Relaxed structures from a DFT study of S substituting for Ir at the Σ3 (112)[1-10] symmetric tilt grain boundary in CsCl-type IrAl

They can include metastable forms and reference structures, such as a clean host or a free molecule. Learned potentials proposed many of the starting structures, and made any amorphous part.

A slab (Al80Ir79S), relaxed in r2SCAN with the first 24 atoms held:
160
Lattice="8.4672 5.1851 0 -8.4672 5.1851 0 0 0 36.31" pbc="T T F"
Al -0.002 0.932 17.431
Ir -4.236 3.514 17.407
Ir -0.002 3.514 17.407
Ir 4.231 3.514 17.407
Al -4.236 6.117 17.431
Al -0.002 6.117 17.431
Al 4.231 6.117 17.431
Ir -0.002 8.699 17.407
Ir -2.119 1.817 18.763
Ir 2.114 1.817 18.763
Al -6.353 4.407 18.77
Al -2.119 4.407 18.77
Al 2.114 4.407 18.77
Al 6.348 4.407 18.77
Ir -2.119 7.002 18.763
Ir 2.114 7.002 18.763
Al -0.002 0.924 20.101
Ir -4.236 3.503 20.126
Ir -0.002 3.503 20.126
Ir 4.231 3.503 20.126
Al -4.236 6.109 20.101
Al -0.002 6.109 20.101
Al 4.231 6.109 20.101
Ir -0.002 8.688 20.126
Al -6.35 5.964 6.5
Al -2.117 5.964 6.5
Al 2.117 5.964 6.5
Al 6.35 5.964 6.5
Ir -2.118 3.368 6.652
Ir 2.115 3.368 6.652
Ir -2.118 8.553 6.652
Ir 2.115 8.553 6.652
Al -4.237 4.297 7.505
Al -0.003 4.297 7.505
Al 4.231 4.297 7.505
Al -0.003 9.482 7.505
Ir -0.001 1.656 7.675
Ir -4.234 6.841 7.675
Ir 0 6.841 7.675
Ir 4.233 6.841 7.675
Al -2.12 2.573 8.923
Al 2.113 2.573 8.923
Al -2.12 7.758 8.923
Al 2.114 7.758 8.923
Ir -6.355 5.17 8.963
Ir -2.121 5.17 8.963
Ir 2.113 5.17 8.963
Ir 6.346 5.17 8.963
Al -0.004 0.875 10.071
Al -4.238 6.06 10.071
Al -0.004 6.06 10.071
Al 4.23 6.06 10.071
Ir -4.238 3.473 10.155
Ir -0.005 3.473 10.155
Ir 4.229 3.473 10.155
Ir -0.005 8.658 10.155
Al -6.354 4.331 11.349
Al -2.12 4.331 11.349
Al 2.113 4.331 11.349
Al 6.347 4.331 11.349
Ir -2.121 1.736 11.372
Ir 2.112 1.736 11.372
Ir -2.121 6.921 11.372
Ir 2.112 6.921 11.371
Ir -0.005 0.029 12.587
Al -4.237 2.618 12.553
Al -0.004 2.618 12.553
Al 4.23 2.618 12.553
Ir -4.238 5.214 12.587
Ir -0.004 5.214 12.587
Ir 4.229 5.214 12.586
Al -0.004 7.803 12.553
Ir -2.121 3.486 13.798
Ir 2.113 3.486 13.797
Al -6.354 6.075 13.802
Al -2.12 6.076 13.802
Al 2.113 6.075 13.802
Al 6.347 6.075 13.802
Ir -2.121 8.671 13.798
Ir 2.113 8.67 13.797
Ir -0.004 1.77 14.999
Al -4.237 4.361 15.018
Al -0.004 4.362 15.017
Al 4.23 4.362 15.017
Ir -4.237 6.955 14.999
Ir -0.003 6.955 14.999
Ir 4.23 6.954 14.999
Al -0.003 9.547 15.017
Ir -6.353 5.23 16.247
Ir -2.12 5.229 16.248
Ir 2.114 5.229 16.247
Ir 6.348 5.23 16.248
Al -2.12 2.632 16.272
Al 2.114 2.632 16.272
Al -2.119 7.817 16.272
Al 2.115 7.817 16.272
Al -2.118 2.627 21.269
Al 2.116 2.624 21.276
Ir -6.353 5.226 21.28
Ir -2.121 5.226 21.277
Ir 2.114 5.225 21.276
Ir 6.346 5.225 21.275
Al -2.122 7.809 21.275
Al 2.112 7.812 21.27
Ir -0.001 1.754 22.527
Al -0.002 4.349 22.512
Al -4.238 4.358 22.522
Al 4.229 4.352 22.517
Ir -4.238 6.943 22.537
Ir -0.008 6.939 22.528
Ir 4.229 6.946 22.518
Al -0.007 9.534 22.512
Ir -2.118 3.485 23.715
Ir 2.117 3.487 23.727
Al 2.114 6.07 23.744
Al 6.344 6.07 23.744
Ir -2.129 8.672 23.727
Ir 2.107 8.669 23.717
Al -6.351 6.072 23.765
Al -2.125 6.072 23.764
Ir -4.239 5.19 24.946
Ir 0.003 5.187 24.929
Ir 4.228 5.202 24.934
Ir 8.452 5.186 24.929
Al -4.238 2.607 24.951
Al 0.003 2.595 24.962
Al 4.228 2.609 25.001
Al -0.013 7.78 24.963
Ir -2.13 1.741 26.146
Ir 2.116 1.729 26.146
Ir -2.129 6.915 26.146
Ir 2.118 6.926 26.146
Al -6.37 4.327 26.226
Al -2.109 4.326 26.225
Al 2.138 4.31 26.256
Al 6.318 4.31 26.255
Ir 0.004 3.446 27.319
Ir -4.24 3.461 27.31
Ir -0.017 8.63 27.32
Al -0.019 0.852 27.355
Ir 4.228 3.39 27.426
Al 0.007 6.036 27.354
Al 4.228 6.037 27.409
Al -4.24 6.073 27.507
Ir 2.117 5.09 28.633
Ir 6.341 5.085 28.632
Ir -6.348 5.158 28.606
Ir -2.129 5.159 28.602
Al -2.078 2.558 28.757
Al 2.069 7.743 28.759
Al 2.506 2.46 29.299
Al -2.524 7.642 29.295
Ir 0.1 1.676 29.6
Ir -0.111 6.863 29.598
Al -4.236 4.359 29.685
Ir 4.231 7 29.656
Al 0.047 4.235 29.765
Al -0.06 9.42 29.767
Al 4.228 4.546 29.909
S 4.223 2.641 31.044
